Relaxed point defects in Zr3AlC (Cmcm)

Each is one defect in a periodic cell, named by the atoms that it adds and removes. Nearby atoms may have rearranged, and its site needn't be the most stable one. Unless it was free, the lattice is the bulk crystal's, which may come from another functional.

Mo in place of one Zr atom (Al12C12MoZr35), relaxed in r2SCAN:
60
Lattice="-10.2271 0 0 5.1135 5.8357 9.1504 0 23.343 18.3009" pbc="T T T"
Zr -6.832 4.333 4.188
Zr -3.395 4.333 4.188
Zr 0 4.344 4.219
C -8.517 5.842 4.583
C -5.114 5.826 4.589
C -1.71 5.842 4.583
Zr -5.114 5.307 6.872
Zr -1.699 5.324 6.87
Zr 1.699 5.324 6.87
Al -5.114 8.824 6.939
Zr -6.808 7.345 8.77
Zr -3.419 7.345 8.77
Zr 0 7.341 8.767
C -5.114 5.846 9.154
C -1.71 5.841 9.154
C 1.71 5.841 9.154
C -6.769 11.625 9.156
C -3.458 11.625 9.156
C 0 11.642 9.153
Zr -1.715 10.15 9.525
Zr 1.715 10.15 9.525
Mo -5.114 10.309 9.489
Al -3.532 8.818 11.37
Al 0 8.756 11.439
Al 3.532 8.818 11.37
Zr -6.8 12.142 11.447
Zr -3.427 12.142 11.447
Zr 0 12.149 11.443
Al -8.525 14.541 11.44
Al -1.702 14.541 11.44
Al -5.114 14.561 11.434
Zr -6.817 16.021 13.328
Zr -3.41 16.021 13.328
Zr 0 16.035 13.322
C -5.114 17.506 13.725
Zr -5.114 13.165 14.107
Zr -1.694 13.158 14.128
Zr 1.694 13.158 14.128
Al -3.402 14.597 16
Al 3.402 14.597 16
Zr -5.114 16.989 16.008
Zr -1.685 16.986 16.006
Zr 1.685 16.986 16.006
Al -8.511 20.43 16.023
Al -5.114 20.424 16.044
Al -1.716 20.43 16.023
Zr -3.38 18.95 17.93
Zr 3.38 18.95 17.93
Zr 0 18.982 17.919
Zr -5.114 21.869 18.706
Zr -1.71 21.854 18.691
Zr 1.71 21.854 18.691
Zr 0 23.842 20.59
Zr -6.85 23.909 20.581
Zr -3.377 23.909 20.581
C -3.405 23.349 22.865
C 3.405 23.349 22.865
Zr -5.114 24.844 23.258
Zr -1.702 24.843 23.25
Zr 1.702 24.843 23.25

Mo in place of one Al atom (Al11C12MoZr36), relaxed in r2SCAN:
60
Lattice="-10.2271 0 0 5.1135 5.8357 9.1504 0 23.343 18.3009" pbc="T T T"
Al -5.114 2.896 2.288
Zr -6.81 4.343 4.199
Zr -3.417 4.343 4.199
Zr 0 4.32 4.206
C -8.526 5.816 4.578
C -1.701 5.816 4.578
Zr -5.114 5.341 6.864
Zr -1.701 5.324 6.867
Zr 1.701 5.324 6.867
Zr -6.83 7.33 8.756
Zr -3.397 7.33 8.756
Zr 0 7.319 8.753
C -5.114 5.874 9.145
C -6.815 11.652 9.147
C -3.413 11.652 9.147
Zr -5.114 10.155 9.52
Zr -1.696 10.179 9.527
Zr 1.696 10.179 9.527
Al -3.388 8.755 11.438
Al 3.388 8.755 11.438
Zr -6.805 12.167 11.438
Zr -3.422 12.167 11.438
Zr 0 12.2 11.438
Al -8.474 14.549 11.438
Mo -5.114 14.45 11.438
Al -1.753 14.549 11.438
Zr -6.775 16.019 13.269
Zr -3.452 16.019 13.269
Zr 0 16.005 13.325
C 0 11.678 13.723
Zr -5.114 13.174 14.046
Zr -1.706 13.159 14.109
Zr 1.706 13.159 14.109
Al -3.414 14.623 16
Al 0 14.605 16.001
Al 3.414 14.623 16
Zr -5.114 17.012 16.012
Zr -1.701 16.995 16.009
Zr 1.701 16.995 16.009
Zr -6.82 18.995 17.918
Zr -3.407 18.995 17.918
Zr 0 19.01 17.98
C -5.114 17.513 18.303
C -6.819 23.344 18.305
C -3.408 23.344 18.305
Zr -5.114 21.841 18.701
Zr -1.662 21.855 18.758
Zr 1.662 21.855 18.758
Zr -6.819 23.869 20.588
Zr -3.408 23.869 20.588
Zr 0 23.923 20.588
C -3.408 23.344 22.872
C 3.408 23.344 22.872
C 0 23.381 22.882
Zr -5.114 24.826 23.273
Zr -1.716 24.838 23.271
Zr 1.716 24.838 23.271
Al -3.414 26.294 25.177
Al 0 26.277 25.175
Al 3.414 26.294 25.177

Mo in place of one C atom (Al12C11MoZr36), relaxed in r2SCAN:
60
Lattice="-10.2271 0 0 5.1135 5.8357 9.1504 0 23.343 18.3009" pbc="T T T"
C -6.742 0 0
C -3.485 0 0
Mo 0 0 0
Al -5.114 2.879 2.284
Zr -6.83 4.35 4.166
Zr -3.397 4.35 4.166
Zr 0 4.337 4.191
Zr -5.114 5.203 6.664
Zr -1.715 5.317 6.839
Zr 1.715 5.317 6.839
Al -5.114 8.741 6.879
Zr 0 7.336 8.738
Zr -3.201 7.445 8.762
Zr 3.201 7.445 8.762
C -6.807 11.671 9.15
C -3.42 11.671 9.15
C 0 11.671 9.15
Zr -5.114 10.165 9.539
Zr -1.713 10.185 9.541
Zr 1.713 10.185 9.541
Zr -6.803 12.212 11.43
Zr -3.424 12.212 11.43
Zr 0 12.183 11.414
Al -3.38 8.775 11.453
Al 3.38 8.775 11.453
Al -8.566 14.542 11.488
Al -1.661 14.542 11.488
Zr -6.818 16.016 13.344
Zr -3.409 16.016 13.344
Zr 0 16.029 13.353
C 0 11.691 13.646
C -3.412 11.678 13.712
C 3.412 11.678 13.712
C -8.526 17.5 13.739
C -1.701 17.5 13.739
C -5.114 17.488 13.806
Zr -5.114 13.15 14.098
Zr -1.704 13.163 14.108
Zr 1.704 13.163 14.108
Al -3.453 14.637 15.963
Al 3.453 14.637 15.963
Zr -5.114 16.996 16.037
Zr -1.689 16.967 16.021
Zr 1.689 16.967 16.021
Al -8.494 20.404 15.998
Al -1.733 20.404 15.998
Zr -6.826 18.994 17.911
Zr -3.401 18.994 17.911
Zr 0 19.014 17.912
Zr -8.315 21.734 18.69
Zr -1.913 21.734 18.69
Zr -5.114 21.843 18.714
Al 0 20.438 20.572
Zr -6.828 23.862 20.612
Zr -3.399 23.862 20.612
Zr 0 23.976 20.787
Zr -5.114 24.842 23.261
Zr -1.717 24.829 23.285
Zr 1.717 24.829 23.285
Al 0 26.299 25.167
